Relaxed point defects in Ag2MgGeSe4 (I-4)

Each is one defect in a periodic cell, named by the atoms that it adds and removes. Nearby atoms may have rearranged, and its site needn't be the most stable one. Unless it was free, the lattice is the bulk crystal's, which may come from another functional.

One Ag vacancy (Ag15Ge8Mg8Se32), relaxed in r2SCAN+rVV10:
63
Lattice="-11.9937 0 0 0 -11.9937 0 17.9906 17.9906 11.3107" pbc="T T T"
Ag -5.997 -5.997 0
Ag 0 -5.997 0.009
Mg -9.072 -9.055 0.051
Mg -2.921 -2.938 0.051
Se -1.562 -1.15 1.282
Se 1.562 1.15 1.282
Se -7.675 -7.402 1.456
Se -1.631 -7.438 1.471
Se -4.319 -4.591 1.456
Se 1.631 -4.556 1.471
Se -7.615 -1.43 1.483
Se -4.379 1.43 1.483
Ag -0.101 -2.84 2.678
Ag 0.101 2.84 2.678
Ge -2.97 -6.005 2.813
Ge 2.97 -5.989 2.813
Ag -5.977 -3.026 2.849
Ge -2.977 -0.005 2.774
Ge 2.977 0.005 2.774
Ag -6.016 3.026 2.849
Se -1.548 -4.616 4.123
Se 1.548 4.616 4.123
Se 4.382 -4.658 4.193
Se 1.602 -1.37 4.165
Se -4.373 -1.348 4.173
Se 4.373 1.348 4.173
Se -1.602 1.37 4.165
Se -4.382 4.658 4.193
Ag -2.984 -3.03 5.632
Mg 0 0 5.627
Ag 2.984 3.03 5.632
Mg 5.997 0 5.655
Ag 9.027 3.013 5.678
Mg 0 5.997 5.655
Mg 5.997 5.997 5.684
Ag 2.967 8.981 5.678
Se 1.339 1.615 7.118
Se 7.345 1.624 7.138
Se 4.626 4.394 7.146
Se 7.367 7.599 7.146
Se 4.648 10.37 7.138
Se 10.655 10.379 7.118
Se 10.613 4.449 7.187
Se 1.381 7.545 7.187
Ge 6.002 3.02 8.537
Ge 12.002 3.027 8.498
Ge 5.992 8.974 8.537
Ge 11.986 8.967 8.498
Ag 2.971 11.974 8.462
Ag 9.023 12.013 8.462
Ag 8.837 5.896 8.633
Ag 3.157 6.098 8.633
Se 13.434 4.366 9.839
Se 10.553 7.628 9.839
Se 7.427 10.375 9.828
Se 4.567 13.612 9.828
Se 13.399 10.316 9.854
Se 10.588 13.672 9.854
Se 7.147 4.435 10.029
Se 4.847 7.559 10.029
Ag 11.994 5.997 11.302
Mg 15.052 8.918 11.26
Mg 8.935 15.069 11.26

As in place of one Se atom (Ag24AsGe12Mg12Se47, charge -1), relaxed in r2SCAN+rVV10:
96
Lattice="-8.9953 -8.9953 -5.6554 8.9953 -8.9953 -5.6554 5.9969 -5.9969 11.3107" pbc="T T T"
Se 1.649 -16.579 -9.841
Ag 0.018 -14.989 -8.44
Se 1.593 -19.357 -7.159
Se -4.387 -13.35 -7.115
Se 1.642 -13.345 -7.107
Mg -5.985 -11.993 -5.656
Mg 6.005 -11.986 -5.656
Ag -2.992 -9.003 -5.659
Ag 2.979 -9.007 -5.653
Ag 3 -20.951 -5.646
Ag -2.943 -14.978 -5.629
Ag 2.959 -15.01 -5.58
Mg -0.007 -12.048 -5.636
As 1.408 -16.455 -4.28
Se 4.675 -13.581 -4.188
Se -4.639 -10.398 -4.185
Se 1.347 -10.422 -4.179
Se 7.345 -10.387 -4.196
Se -1.335 -7.596 -4.197
Se 4.631 -7.596 -4.197
Se 4.63 -19.559 -4.14
Se -1.337 -13.584 -4.136
Ag 2.912 -17.924 -2.88
Ge 0.104 -15.09 -2.91
Ag 8.99 -12.002 -2.852
Ge 5.999 -14.991 -2.817
Ag 2.975 -12.058 -2.8
Ag -2.984 -12.002 -2.831
Ge -5.992 -8.99 -2.825
Ge 0.004 -9.006 -2.828
Ge 5.986 -8.991 -2.828
Ag -2.99 -5.994 -2.848
Ag 3.005 -5.993 -2.823
Se 4.596 -22.335 -1.465
Se -1.397 -16.304 -1.458
Se 4.611 -16.343 -1.457
Se 7.409 -13.631 -1.469
Se 4.579 -10.359 -1.484
Se -1.413 -10.327 -1.454
Se 1.407 -7.651 -1.469
Se 7.389 -7.662 -1.471
Se -4.594 -7.619 -1.487
Se -1.4 -4.347 -1.475
Se 1.371 -13.653 -1.445
Ag -0.013 -17.965 -0.035
Ag 5.995 -17.993 0.015
Mg -2.99 -14.99 -0.016
Mg 2.986 -14.981 -0.032
Mg 9.009 -14.971 -0.001
Ag -0.008 -11.992 -0.005
Ag 5.974 -12.005 -0.001
Mg -3.035 -8.983 0.003
Mg 3.011 -8.996 0.004
Mg 8.987 -9.017 0.009
Ag -0.01 -6.005 -0.003
Se 4.357 -19.407 1.484
Se 1.66 -16.597 1.458
Se 7.649 -16.563 1.453
Se -1.648 -13.398 1.471
Se 4.336 -13.41 1.478
Se 10.356 -13.383 1.474
Se 1.647 -10.585 1.471
Se 7.622 -10.624 1.481
Se -1.654 -7.405 1.469
Se 4.367 -7.398 1.471
Se 1.655 -4.605 1.453
Ge 3.004 -17.991 2.83
Ge 8.988 -17.973 2.825
Ag 0.011 -14.999 2.813
Ag 5.991 -15 2.832
Ag 11.993 -14.984 2.832
Ge -2.998 -11.99 2.824
Ge 2.999 -11.99 2.828
Ge 8.992 -11.994 2.842
Ag -0.004 -8.996 2.83
Ge 3.01 -5.996 2.825
Ag 6.045 -8.969 2.862
Se 4.416 -16.657 4.194
Se 10.404 -16.632 4.188
Se 7.584 -13.353 4.193
Se 1.597 -13.344 4.19
Se 10.393 -10.66 4.208
Se -1.594 -10.646 4.194
Se 4.409 -10.638 4.179
Se 1.599 -7.342 4.185
Se 4.387 -4.635 4.197
Ag -2.994 -14.984 5.653
Mg 0.005 -11.989 5.661
Mg 6.004 -11.984 5.654
Mg 11.992 -11.998 5.664
Ag 3.007 -8.989 5.653
Se 1.351 -10.383 7.117
Se 7.357 -10.39 7.125
Se 4.65 -7.582 7.129
Ge 6.002 -8.992 8.48
Se 7.405 -7.645 9.843

As in place of one Se atom (Ag24AsGe12Mg12Se47, charge +1), relaxed in r2SCAN+rVV10:
96
Lattice="-8.9953 -8.9953 -5.6554 8.9953 -8.9953 -5.6554 5.9969 -5.9969 11.3107" pbc="T T T"
Se 1.633 -16.567 -9.843
Ag -0.026 -14.974 -8.497
Se 1.587 -19.36 -7.151
Se 1.6 -13.406 -7.061
Se -4.403 -13.329 -7.13
Mg -5.997 -11.979 -5.651
Mg 6.028 -11.935 -5.701
Mg -0.013 -12.002 -5.628
Ag 2.994 -8.991 -5.639
Ag 2.968 -15.021 -5.503
Se 4.663 -19.582 -4.175
As 1.368 -16.445 -4.216
Se -1.336 -13.622 -4.179
Se 4.688 -13.544 -4.223
Se -4.648 -10.372 -4.188
Se 1.35 -10.39 -4.19
Se 7.361 -10.371 -4.196
Se -1.358 -7.585 -4.187
Se 4.652 -7.548 -4.235
Ag 3.019 -17.905 -2.932
Ge 6.022 -14.972 -2.87
Ag -2.993 -12.005 -2.872
Ge 5.995 -8.96 -2.863
Ge 0.059 -15.01 -2.822
Ag 2.984 -12.03 -2.83
Ag 8.973 -12.014 -2.845
Ge -6.018 -8.985 -2.833
Ge 0.001 -8.986 -2.828
Ag -3.009 -6.019 -2.815
Ag 3.004 -5.999 -2.826
Se 4.564 -22.321 -1.475
Se 4.567 -16.294 -1.512
Se 7.383 -13.644 -1.46
Se -1.421 -10.343 -1.495
Se 4.571 -10.32 -1.53
Se -4.632 -7.62 -1.451
Se 1.402 -7.639 -1.467
Se 7.378 -7.616 -1.476
Se -1.405 -4.341 -1.496
Se -1.378 -16.322 -1.428
Se 1.379 -13.592 -1.424
Mg 2.974 -20.909 -0.06
Ag 5.927 -11.986 -0.057
Ag 5.993 -23.953 -0.019
Ag 5.944 -17.942 -0.049
Mg -2.999 -14.968 -0.004
Mg 8.972 -15.012 0.016
Mg 2.985 -14.938 0.015
Ag -5.983 -11.974 -0.01
Ag -0.038 -11.943 0.034
Mg -3 -8.986 -0.022
Mg 3.009 -8.986 0
Mg 8.941 -9.049 -0.036
Ag -0.005 -5.979 -0.021
Ag 5.967 -5.976 0.007
Se 10.331 -13.376 1.439
Se 7.557 -10.601 1.447
Se 4.351 -19.374 1.452
Se 1.66 -16.588 1.451
Se 7.612 -16.623 1.487
Se -1.641 -13.395 1.486
Se 4.369 -13.386 1.499
Se 1.654 -10.572 1.477
Se -1.634 -7.4 1.453
Se 4.351 -7.396 1.487
Se 1.644 -4.592 1.457
Ge 3.005 -17.974 2.829
Ag 0.017 -15.002 2.826
Ag 6.029 -14.967 2.848
Ag 11.994 -14.982 2.797
Ge -2.988 -12.001 2.842
Ge 2.997 -11.976 2.838
Ge 8.967 -11.965 2.768
Ag -0.005 -8.998 2.841
Ge 2.99 -5.986 2.827
Ge 8.988 -18.022 2.853
Ag 6.02 -8.948 2.88
Se 10.386 -10.516 4.054
Se 4.419 -16.634 4.188
Se 10.376 -16.616 4.168
Se 1.596 -13.336 4.187
Se 7.63 -13.3 4.2
Se -1.609 -10.629 4.206
Se 4.399 -10.618 4.19
Se 1.587 -7.336 4.192
Se 4.403 -4.627 4.174
Ag 3.002 -14.99 5.643
Mg 0.002 -11.987 5.656
Mg 5.983 -11.976 5.654
Ag 2.988 -8.984 5.657
Ag 8.977 -9.012 5.678
Se 1.357 -10.398 7.137
Se 7.35 -10.403 7.132
Se 4.647 -7.582 7.111
Ge 6.004 -8.974 8.476
Se 7.397 -7.629 9.844

As in place of one Se atom (Ag24AsGe12Mg12Se47, atomic moments summing to 0.6 μB), relaxed in r2SCAN+rVV10:
96
Lattice="-8.9953 -8.9953 -5.6554 8.9953 -8.9953 -5.6554 5.9969 -5.9969 11.3107" pbc="T T T"
Se 1.638 -16.579 -9.84
Ag 0 -14.979 -8.471
Se 1.588 -19.359 -7.152
Se 1.625 -13.4 -7.055
Se -4.398 -13.334 -7.119
Ag 2.999 -20.967 -5.656
Mg -5.997 -11.986 -5.651
Mg 6.021 -11.966 -5.671
Ag 2.986 -9.011 -5.65
Ag -2.996 -14.977 -5.636
Mg -0.011 -12.016 -5.638
Ag 3.001 -15.045 -5.507
As 1.342 -16.456 -4.255
Se 4.65 -19.575 -4.176
Se -1.347 -13.592 -4.159
Se 4.689 -13.561 -4.181
Se -4.65 -10.382 -4.189
Se 1.348 -10.408 -4.184
Se 7.354 -10.376 -4.193
Se -1.346 -7.592 -4.191
Se 4.639 -7.566 -4.235
Ag 3.01 -17.863 -2.916
Ge 0.051 -15.03 -2.854
Ge 5.982 -8.966 -2.859
Ge 6.017 -14.983 -2.826
Ag -2.999 -11.991 -2.839
Ag 2.972 -12.044 -2.802
Ag 8.982 -12.014 -2.849
Ge -6.006 -8.989 -2.828
Ge 0.004 -8.995 -2.828
Ag -2.998 -6.01 -2.833
Ag 3.01 -6 -2.821
Se 4.574 -22.316 -1.467
Se 4.602 -16.31 -1.455
Se 7.41 -13.646 -1.454
Se -1.415 -10.331 -1.471
Se 4.57 -10.326 -1.512
Se -4.61 -7.629 -1.465
Se 1.402 -7.643 -1.465
Se 7.376 -7.628 -1.486
Se -1.405 -4.346 -1.479
Se -1.385 -16.318 -1.436
Se 1.369 -13.626 -1.43
Ag 5.933 -12.005 -0.052
Ag 5.991 -23.961 -0.017
Mg 2.971 -20.926 -0.042
Ag 5.973 -17.987 -0.003
Mg -3 -14.983 -0.004
Mg 2.984 -14.958 0.006
Mg 8.988 -15.011 0.028
Ag -0.031 -11.97 0.02
Mg 8.928 -9.051 -0.043
Mg -3.011 -8.985 -0.009
Mg 3.005 -8.991 0.004
Ag -0.014 -5.996 -0.007
Se 4.345 -19.395 1.471
Se 1.655 -16.595 1.458
Se 7.633 -16.617 1.497
Se -1.653 -13.397 1.483
Se 4.354 -13.397 1.493
Se 10.34 -13.382 1.459
Se 1.65 -10.584 1.475
Se 7.58 -10.622 1.454
Se -1.651 -7.402 1.468
Se 4.354 -7.4 1.483
Se 1.649 -4.604 1.458
Ge 3.002 -17.982 2.831
Ag 0.009 -15.002 2.82
Ag 6.018 -14.975 2.848
Ag 11.993 -14.982 2.82
Ge -2.998 -11.989 2.833
Ge 2.999 -11.983 2.839
Ge 8.987 -11.965 2.801
Ag -0.005 -8.998 2.833
Ge 2.998 -5.995 2.832
Ge 8.991 -18.019 2.861
Ag 6.032 -8.961 2.869
Se 10.409 -10.541 4.088
Se 4.414 -16.64 4.191
Se 10.395 -16.637 4.182
Se 1.591 -13.34 4.187
Se 7.623 -13.31 4.199
Se -1.6 -10.639 4.199
Se 4.401 -10.625 4.192
Se 1.587 -7.341 4.193
Se 4.394 -4.635 4.188
Ag 3 -14.99 5.648
Mg -0.002 -11.992 5.66
Mg 5.993 -11.982 5.654
Ag 2.99 -8.986 5.664
Ag 8.976 -9.007 5.668
Se 1.348 -10.398 7.133
Se 7.347 -10.404 7.138
Se 4.645 -7.584 7.127
Ge 6 -8.986 8.484
Se 7.397 -7.636 9.847

Sn in place of one Ge atom (Ag12Ge5Mg6Se24Sn, charge -2), relaxed in r2SCAN+rVV10:
48
Lattice="2.9984 -8.9953 -5.6554 2.9984 8.9953 -5.6554 8.9953 -2.9984 5.6554" pbc="T T T"
Ge 8.976 -0.08 -8.488
Ag 5.827 -3.125 -8.426
Ag 5.887 3.009 -8.384
Se 7.593 -1.49 -7.193
Se 4.366 1.282 -7.107
Se 4.388 -4.679 -6.933
Mg 6.061 -0.071 -5.764
Ag 8.982 -3.043 -5.58
Ag 3.038 -2.884 -5.555
Mg 5.984 -6.084 -5.541
Se 7.59 1.399 -4.418
Se 4.396 4.6 -4.373
Se 13.46 -4.456 -4.202
Se 10.625 -1.541 -4.226
Se 4.574 -7.626 -4.087
Se 7.332 -4.436 -4.149
Se 4.66 -1.459 -4.143
Sn 5.959 2.946 -3.013
Ag 9.037 -5.953 -2.863
Ge 11.99 -3.039 -2.917
Ag 8.871 -0.2 -2.874
Ge 11.933 2.981 -2.886
Ge 5.98 -2.967 -2.806
Ag 3.015 0.086 -2.759
Ag 9.038 5.949 -2.758
Se 7.445 -7.669 -1.592
Se 1.34 -1.596 -1.593
Se 10.479 1.62 -1.627
Se 10.566 -10.327 -1.477
Se 10.595 -4.37 -1.464
Se 4.5 -4.318 -1.458
Se 7.452 4.382 -1.399
Se 7.395 -1.668 -1.334
Se 4.556 1.546 -1.273
Ag 6.048 -5.965 -0.187
Mg 2.887 -2.912 -0.075
Ag 11.907 0.01 -0.136
Mg 8.964 -8.975 -0.035
Mg 9.066 -3.004 0.024
Mg 9.075 3.026 -0.035
Ag 6.057 -0.007 0.193
Se 10.332 -7.391 1.433
Se 7.622 -4.593 1.397
Se 4.325 -1.485 1.476
Se 10.4 -1.401 1.48
Se 7.719 1.483 1.49
Ge 9.04 0.025 2.85
Ag 9.004 -2.96 5.612

Sn in place of one Ge atom (Ag24Ge11Mg12Se48Sn), relaxed in r2SCAN+rVV10:
96
Lattice="-8.9953 -8.9953 -5.6554 8.9953 -8.9953 -5.6554 5.9969 -5.9969 11.3107" pbc="T T T"
Se 1.645 -16.593 -9.843
Ag 0 -14.996 -8.484
Se 1.605 -19.382 -7.156
Se -4.43 -13.333 -7.155
Se 1.589 -13.34 -7.127
Ag 3.033 -14.981 -5.708
Mg 5.991 -11.998 -5.652
Mg -0.002 -11.945 -5.698
Ag -3.007 -8.997 -5.648
Ag 2.991 -9.006 -5.645
Ag 8.987 -9 -5.647
Se 1.455 -16.505 -4.285
Se -1.436 -13.506 -4.302
Se 4.662 -19.614 -4.197
Se 4.643 -13.597 -4.193
Se -4.651 -10.406 -4.192
Se 1.358 -10.416 -4.171
Se 7.341 -10.406 -4.181
Se -1.348 -7.61 -4.187
Se 4.645 -7.6 -4.189
Ag 3.023 -18.064 -2.819
Sn 0.003 -15.003 -2.831
Ge 5.988 -15.006 -2.834
Ag -3.008 -11.987 -2.816
Ag 3.047 -11.983 -2.819
Ag 8.982 -12.02 -2.839
Ge -5.998 -9.007 -2.838
Ge -0.001 -9.012 -2.825
Ge 6 -8.993 -2.828
Ag -2.989 -6.002 -2.833
Ag 2.99 -6.024 -2.826
Se 4.589 -22.342 -1.458
Se 4.584 -16.355 -1.478
Se 7.385 -13.657 -1.469
Se -1.399 -10.361 -1.461
Se 4.612 -10.337 -1.455
Se -4.576 -7.67 -1.492
Se 1.394 -7.662 -1.462
Se 7.405 -7.652 -1.469
Se -1.41 -4.362 -1.452
Se -1.51 -16.442 -1.38
Se 1.489 -13.553 -1.361
Ag 5.945 -6.009 -0.057
Ag 5.988 -17.991 0.002
Mg 3.052 -14.984 0.036
Mg 8.996 -14.99 -0.002
Ag 6.005 -11.996 0.002
Ag 11.988 -12.009 0.005
Mg -2.995 -9.007 -0.001
Mg 2.997 -9 0.002
Mg 9.001 -9.045 -0.041
Ag -0.006 -6.011 0.005
Mg 2.991 -3.001 0
Ag -0.024 -11.966 0.071
Se 4.343 -19.394 1.474
Se 1.65 -16.576 1.452
Se 7.648 -16.59 1.458
Se -1.652 -13.427 1.483
Se 4.375 -13.381 1.503
Se 10.34 -13.401 1.48
Se 1.658 -10.572 1.499
Se 7.646 -10.591 1.473
Se -1.651 -7.415 1.473
Se 4.348 -7.405 1.464
Se 1.647 -4.606 1.461
Ge 2.986 -17.984 2.815
Ge 8.991 -17.994 2.824
Ag 0.001 -15.012 2.84
Ag 6.02 -14.996 2.829
Ag 11.979 -14.99 2.85
Ge -2.996 -12.014 2.833
Ge 2.991 -11.998 2.846
Ge 8.99 -11.996 2.835
Ag -0.012 -8.999 2.848
Ag 5.946 -9.042 2.814
Ge 2.999 -6.003 2.823
Se 10.386 -16.65 4.193
Se 4.384 -16.616 4.158
Se 1.586 -13.354 4.194
Se 7.597 -13.349 4.198
Se -1.608 -10.655 4.195
Se 4.383 -10.659 4.215
Se 10.388 -10.651 4.204
Se 1.596 -7.346 4.188
Se 4.397 -4.653 4.186
Mg -0.005 -11.997 5.661
Mg 5.994 -12.006 5.664
Mg 11.99 -11.997 5.664
Ag 2.984 -8.995 5.661
Ag 8.996 -9.025 5.703
Mg 5.946 -6.01 5.697
Se 1.348 -10.406 7.13
Se 7.33 -10.423 7.15
Se 4.611 -7.609 7.16
Ge 5.984 -9.009 8.497
Se 7.384 -7.653 9.849

Bi in place of one Ge atom (Ag12BiGe5Mg6Se24, charge -1), loosely relaxed in r2SCAN+rVV10:
48
Lattice="2.9984 -8.9953 -5.6554 2.9984 8.9953 -5.6554 8.9953 -2.9984 5.6554" pbc="T T T"
Ag 6.002 0.022 -11.273
Ge 9.021 -0.086 -8.458
Ag 6.064 -3.117 -8.412
Ag 5.858 3.03 -8.301
Se 7.716 -1.513 -7.1
Se 4.424 -4.651 -7.049
Se 4.346 1.312 -6.977
Mg 6.067 -0.137 -5.778
Mg 5.838 -6.126 -5.504
Ag 9.062 -3.068 -5.451
Se 7.517 1.409 -4.487
Se 4.475 4.614 -4.516
Se 7.27 -4.44 -4.189
Se 4.661 -1.598 -4.223
Se 10.724 -1.557 -4.123
Se 4.52 -7.643 -3.957
Se 13.479 -4.387 -4.024
Ag 9.045 -5.979 -2.929
Ag 8.884 -0.102 -2.9
Ag 3.006 0.004 -2.929
Ge 5.973 -2.999 -2.83
Ge 12.032 -2.993 -2.789
Bi 5.972 2.991 -2.801
Se 7.496 -7.685 -1.568
Se 1.291 -1.536 -1.616
Se 10.428 1.698 -1.634
Se 10.648 -10.309 -1.468
Se 4.538 -4.28 -1.457
Se 10.567 -4.346 -1.494
Se 7.365 -1.655 -1.447
Se 7.696 4.572 -1.261
Se 4.314 1.385 -1.175
Ag 6.036 -6.006 -0.198
Ag 11.823 0.119 -0.152
Mg 2.913 -2.808 -0.136
Mg 9.016 -8.997 -0.014
Ag 11.958 -5.972 0.002
Mg 9.019 -2.961 -0.022
Ag 6.043 -0.022 0.144
Mg 9.162 3.092 0.085
Se 7.634 -4.604 1.321
Se 10.365 -1.358 1.432
Se 7.751 1.43 1.439
Se 10.341 -7.4 1.474
Se 4.351 -1.493 1.5
Ge 8.926 -5.984 2.756
Ag 6.169 -2.99 2.799
Ge 9.052 0.029 2.839

Bi in place of one Ge atom (Ag12BiGe5Mg6Se24, atomic moments summing to 0.7 μB), loosely relaxed in r2SCAN+rVV10:
48
Lattice="2.9984 -8.9953 -5.6554 2.9984 8.9953 -5.6554 8.9953 -2.9984 5.6554" pbc="T T T"
Ag 6.016 -3.031 -8.456
Ge 9.011 -0.052 -8.477
Ag 5.938 3.009 -8.428
Se 4.415 -4.632 -7.095
Se 7.648 -1.442 -7.128
Se 4.387 1.335 -7.078
Mg 6.007 -0.105 -5.748
Mg 5.889 -6.033 -5.554
Ag 8.982 -2.983 -5.502
Se 4.465 4.57 -4.456
Se 7.522 1.4 -4.416
Se 7.312 -4.429 -4.16
Se 4.645 -1.592 -4.191
Se 10.717 -1.571 -4.178
Se 4.583 -7.634 -4.082
Se 13.419 -4.382 -4.11
Ag 9.045 -6.013 -2.871
Ag 8.958 -0.13 -2.858
Ag 2.956 -0.025 -2.869
Ge 5.983 -2.995 -2.824
Ge 12.012 -2.998 -2.816
Bi 5.996 2.993 -2.825
Se 10.483 1.669 -1.597
Se 10.625 -10.307 -1.488
Se 7.443 -7.662 -1.53
Se 4.548 -4.312 -1.478
Se 10.574 -4.341 -1.492
Se 1.295 -1.584 -1.547
Se 7.365 -1.648 -1.439
Se 7.602 4.554 -1.258
Se 4.384 1.446 -1.247
Ag 11.876 0.039 -0.151
Ag 6.01 -5.987 -0.129
Mg 2.949 -2.867 -0.119
Ag 11.968 -11.952 0.014
Mg 9.022 -8.975 -0.027
Ag 11.987 -5.961 -0.011
Mg 9.012 -2.971 -0.018
Ag 6.003 -0.041 0.125
Mg 9.112 3.032 0.059
Se 7.635 -4.602 1.364
Se 10.37 -1.378 1.44
Se 7.709 1.41 1.439
Se 10.356 -7.387 1.455
Se 4.345 -1.488 1.506
Ge 8.95 -5.995 2.76
Ag 6.126 -3.012 2.828
Ge 9.042 0.02 2.819

Bi in place of one Ge atom (Ag24BiGe11Mg12Se48, charge +1), relaxed in r2SCAN+rVV10:
96
Lattice="-8.9953 -8.9953 -5.6554 8.9953 -8.9953 -5.6554 5.9969 -5.9969 11.3107" pbc="T T T"
Se 1.64 -16.6 -9.834
Ag -0.002 -14.995 -8.494
Se 1.622 -19.419 -7.166
Se -4.443 -13.333 -7.164
Se 1.586 -13.342 -7.137
Ag 3.057 -14.985 -5.766
Mg 0.015 -11.911 -5.734
Mg 5.986 -12.007 -5.642
Ag -3.006 -8.993 -5.648
Ag 2.979 -9.029 -5.639
Ag 8.985 -9.003 -5.641
Se 1.529 -16.567 -4.371
Se -1.505 -13.455 -4.369
Se 4.671 -19.631 -4.193
Se 4.629 -13.615 -4.193
Se -4.652 -10.402 -4.211
Se 1.364 -10.445 -4.155
Se 7.347 -10.417 -4.18
Se -1.346 -7.638 -4.166
Se 4.642 -7.619 -4.19
Ag 3.024 -18.096 -2.829
Bi 0.015 -15.006 -2.824
Ge 5.98 -15.018 -2.828
Ag -3.035 -11.962 -2.826
Ag 3.087 -11.978 -2.808
Ag 8.976 -12.042 -2.844
Ge -6.003 -9.016 -2.844
Ge 0.006 -9.039 -2.809
Ge 6.006 -9.003 -2.834
Ag 2.99 -6.062 -2.812
Ag -2.977 -6.009 -2.83
Se 4.591 -22.352 -1.455
Se 4.565 -16.37 -1.487
Se 7.379 -13.668 -1.468
Se -1.395 -10.397 -1.452
Se -4.558 -7.692 -1.503
Se 7.416 -7.66 -1.475
Se 4.63 -10.341 -1.442
Se 1.391 -7.683 -1.445
Se -1.411 -4.377 -1.431
Se 1.553 -13.479 -1.275
Mg 8.986 -9.105 -0.08
Ag 5.933 -6.014 -0.105
Ag 5.981 -17.982 0.004
Mg 8.998 -14.993 -0.003
Ag 6.032 -11.995 0.007
Ag 11.994 -12.03 0.026
Mg -2.983 -9.025 0.007
Mg 3.017 -8.999 0.009
Ag -0.003 -6.027 0.015
Mg 2.98 -3.012 0.012
Mg 3.101 -15.007 0.082
Ag -0.004 -11.937 0.13
Se 4.344 -19.4 1.465
Se 1.644 -16.585 1.454
Se 7.654 -16.6 1.459
Se -1.645 -13.423 1.499
Se 4.401 -13.365 1.516
Se 10.334 -13.403 1.489
Se 1.68 -10.559 1.53
Se 7.641 -10.58 1.502
Se -1.654 -7.422 1.48
Se 4.373 -7.403 1.469
Se 1.651 -4.625 1.469
Ge 2.992 -17.996 2.807
Ge 9.004 -17.998 2.821
Ag 0.001 -15.02 2.85
Ag 6.043 -14.995 2.828
Ge 8.993 -11.997 2.848
Ag 5.915 -9.061 2.841
Ge 3.01 -6.01 2.832
Ag 11.971 -14.995 2.861
Ge -2.988 -12.011 2.859
Ge 3.001 -12.009 2.872
Ag -0.013 -8.995 2.861
Se 4.373 -16.602 4.143
Se 10.387 -16.656 4.201
Se 1.581 -13.361 4.198
Se 7.604 -13.351 4.214
Se -1.604 -10.648 4.212
Se 10.385 -10.642 4.214
Se 1.605 -7.35 4.193
Se 4.412 -4.65 4.185
Se 4.378 -10.668 4.254
Se 7.424 -7.511 4.359
Mg -0.007 -12.003 5.671
Mg 5.991 -12.031 5.683
Mg 11.987 -12.008 5.664
Ag 8.974 -9.062 5.75
Ag 2.971 -8.993 5.675
Mg 5.903 -5.988 5.756
Se 1.352 -10.421 7.136
Se 7.32 -10.451 7.186
Se 4.595 -7.631 7.185
Ge 5.981 -9.019 8.53
Se 7.388 -7.655 9.859

Sb in place of one Se atom (Ag12Ge6Mg6SbSe23, charge +1), loosely relaxed in r2SCAN+rVV10:
48
Lattice="2.9984 -8.9953 -5.6554 2.9984 8.9953 -5.6554 8.9953 -2.9984 5.6554" pbc="T T T"
Ag 5.992 0.007 -11.301
Ag 5.978 -3.149 -8.572
Ag 5.975 2.972 -8.469
Se 7.572 -1.454 -7.271
Se 4.371 -4.633 -7.104
Se 4.35 1.337 -7.125
Mg 5.907 -0.188 -5.822
Mg 5.986 -5.988 -5.67
Mg 5.999 5.988 -5.659
Ag 8.908 -2.948 -5.636
Sb 7.604 1.459 -4.285
Se 4.642 -7.585 -4.19
Se 7.356 -4.421 -4.171
Se 13.372 -4.43 -4.183
Se 10.677 -1.652 -4.231
Se 4.693 4.329 -4.241
Se 4.598 -1.606 -4.133
Ge 5.983 -9.033 -2.89
Ge 6.002 -3.016 -2.851
Ag 8.997 -6.042 -2.814
Ge 11.997 -3.047 -2.844
Ag 2.998 0.052 -2.757
Ge 6.058 2.973 -2.809
Ag 8.952 5.984 -2.758
Ag 9.231 -0.067 -2.706
Se 10.598 -10.362 -1.48
Se 7.419 -7.72 -1.501
Se 10.553 -4.354 -1.482
Se 1.418 -1.631 -1.459
Se 7.398 -1.555 -1.539
Se 4.615 -4.385 -1.447
Se 4.605 1.664 -1.442
Se 10.604 1.744 -1.444
Se 7.348 4.406 -1.407
Ag 6.22 -5.916 -0.097
Mg 9.033 -9.021 0.005
Ag 11.976 -5.955 0.004
Mg 9.013 -2.922 -0.033
Ag 5.98 -0.003 0.009
Ag 11.95 0.024 -0.031
Mg 8.939 3.05 0.021
Se 4.374 -1.429 1.445
Se 10.357 -7.403 1.477
Se 7.681 -4.509 1.498
Se 10.364 -1.382 1.483
Se 7.636 1.389 1.46
Ge 9.04 -5.961 2.806
Ge 8.991 0.002 2.833

Sb in place of one Se atom (Ag12Ge6Mg6SbSe23, charge +3), loosely relaxed in r2SCAN+rVV10:
48
Lattice="2.9984 -8.9953 -5.6554 2.9984 8.9953 -5.6554 8.9953 -2.9984 5.6554" pbc="T T T"
Ag 5.962 -0.112 -11.138
Ge 8.918 0.025 -8.456
Ag 5.864 2.922 -8.381
Ag 6.875 -3.512 -8.186
Se 4.515 -4.371 -7.074
Mg 4.949 -1.435 -7.09
Se 4.311 1.178 -7.15
Se 7.518 -1.228 -6.975
Ag 8.769 -3.287 -5.921
Mg 5.915 -5.889 -5.511
Mg 5.953 6.006 -5.549
Se 10.588 -1.704 -4.576
Se 4.875 3.975 -4.382
Se 4.885 -1.193 -4.296
Se 4.574 -7.557 -4.119
Se 13.292 -4.49 -4.027
Se 7.365 -4.359 -4.042
Sb 7.249 0.212 -3.887
Ge 11.847 -2.903 -2.999
Ag 10.112 0.146 -2.984
Ge 5.908 -2.918 -2.879
Ag 3.005 0.143 -2.763
Ge 6.077 2.606 -2.794
Ag 9.067 6.107 -2.601
Ag 8.816 -6.064 -2.464
Se 4.491 -4.23 -1.554
Se 7.226 -1.288 -1.605
Se 7.414 4.223 -1.593
Se 10.406 -4.132 -1.515
Se 1.489 -1.503 -1.421
Se 10.63 1.977 -1.433
Se 10.778 -10.267 -1.342
Se 4.494 1.693 -1.273
Se 7.2 -7.727 -1.214
Ag 6.537 -5.372 -0.509
Ag 11.914 0.042 -0.306
Ag 11.718 -5.896 -0.19
Mg 9.122 -8.891 -0.033
Mg 9.049 -2.616 0.043
Mg 8.816 3.014 0.136
Ag 5.82 0.02 0.212
Se 10.394 -7.286 1.543
Se 7.705 -4.298 1.477
Se 10.455 -1.129 1.531
Se 7.491 1.462 1.646
Se 4.305 -1.467 1.659
Ge 9.084 -5.74 2.794
Ge 9.026 0.169 2.9
